Relaxed surfaces of Ba2FeO4 (I4/mmm)

Miller indices refer to the conventional cell with roughly a = 4.0 Å, c = 13.2 Å. A slab's termination, or an adsorbate's site, needn't be the most stable one. Unless it was free, the lattice is the bulk crystal's, which may come from another functional.

A (001) slab (4 Ba, 2 Fe and 8 O atoms, net moment 7.7 μB), relaxed in r2SCAN:
14
Lattice="4.0029 0 0 0 4.0029 0 0 0 26.0894" pbc="T T F"
O 0 0 7.928
Ba 2.001 2.001 7.963
Fe 0 0 9.783
O 2.001 0 9.779
O 0 2.001 9.779
Ba 2.001 2.001 11.639
O 0 0 11.676
O 2.001 2.001 14.413
Ba 0 0 14.451
O 2.001 0 16.31
O 0 2.001 16.31
Fe 2.001 2.001 16.306
Ba 0 0 18.127
O 2.001 2.001 18.161
